Relaxed structures: Fm-3m LiCl(100) on I4/mmm Ca2ZnN2(001)

1 cell of LiCl(100) on 1 of Ca2ZnN2(001), with [01-1] along [010]; the film is strained by −0.9% and −0.9% in the plane and +0.8% along its normal. The learned potential PET-MAD placed the film on the substrate, for up to three pairs of terminations. DFT then relaxed up to 6 Å on each side of the interface, with the rest of the substrate held and the rest of the film rigid, and the same atoms of each slab alone.

The interface (8 Ca, 8 Cl, 8 Li, 8 N and 4 Zn atoms), relaxed in r2SCAN+rVV10:
36
Lattice="3.5633 0 0 0 3.5633 0 0 0 57.6" pbc="T T F"
Ca 0.001 0.002 7.146
N 1.78 1.784 7.388
Zn 1.783 1.784 9.215
N 1.784 1.78 11.034
Ca 0 3.562 11.237
Ca 1.782 1.782 13.404
N 0 0 13.616
Zn 0 0 15.443
N 0 0 17.269
Ca 1.782 1.782 17.482
Ca 0 0 19.669
N 1.782 1.782 19.881
Zn 1.782 1.782 21.708
N 1.782 1.782 23.534
Ca 0 0 23.747
Ca 1.781 1.783 25.918
N 3.563 0.001 26.129
Zn 3.561 0.005 27.95
N 3.559 0.008 29.769
Ca 1.778 1.789 29.901
Li 3.558 0.009 32.036
Cl 1.775 1.792 32.531
Cl 3.555 0.015 35.071
Li 1.773 1.797 35.173
Li 3.554 0.016 37.648
Cl 1.772 1.798 37.648
Cl 3.554 0.016 40.21
Li 1.772 1.798 40.21
Li 3.554 0.016 42.772
Cl 1.772 1.798 42.772
Cl 3.554 0.016 45.333
Li 1.772 1.798 45.333
Li 3.562 0.022 47.933
Cl 1.772 1.796 47.866
Li 1.775 1.8 50.306
Cl 3.557 0.014 50.485

The strained slab of Fm-3m LiCl(100) alone (8 Cl and 8 Li atoms), relaxed in r2SCAN+rVV10:
16
Lattice="3.5633 0 0 0 3.5633 0 0 0 32" pbc="T T F"
Cl 1.77 1.803 7.009
Li 3.55 0.027 7.196
Cl 3.553 0.021 9.625
Li 1.769 1.807 9.551
Li 3.552 0.023 12.155
Cl 1.77 1.805 12.155
Cl 3.552 0.023 14.717
Li 1.77 1.805 14.717
Li 3.552 0.023 17.278
Cl 1.77 1.805 17.278
Cl 3.552 0.023 19.84
Li 1.77 1.805 19.84
Li 3.559 0.029 22.439
Cl 1.77 1.803 22.373
Li 1.773 1.807 24.813
Cl 3.555 0.021 24.991
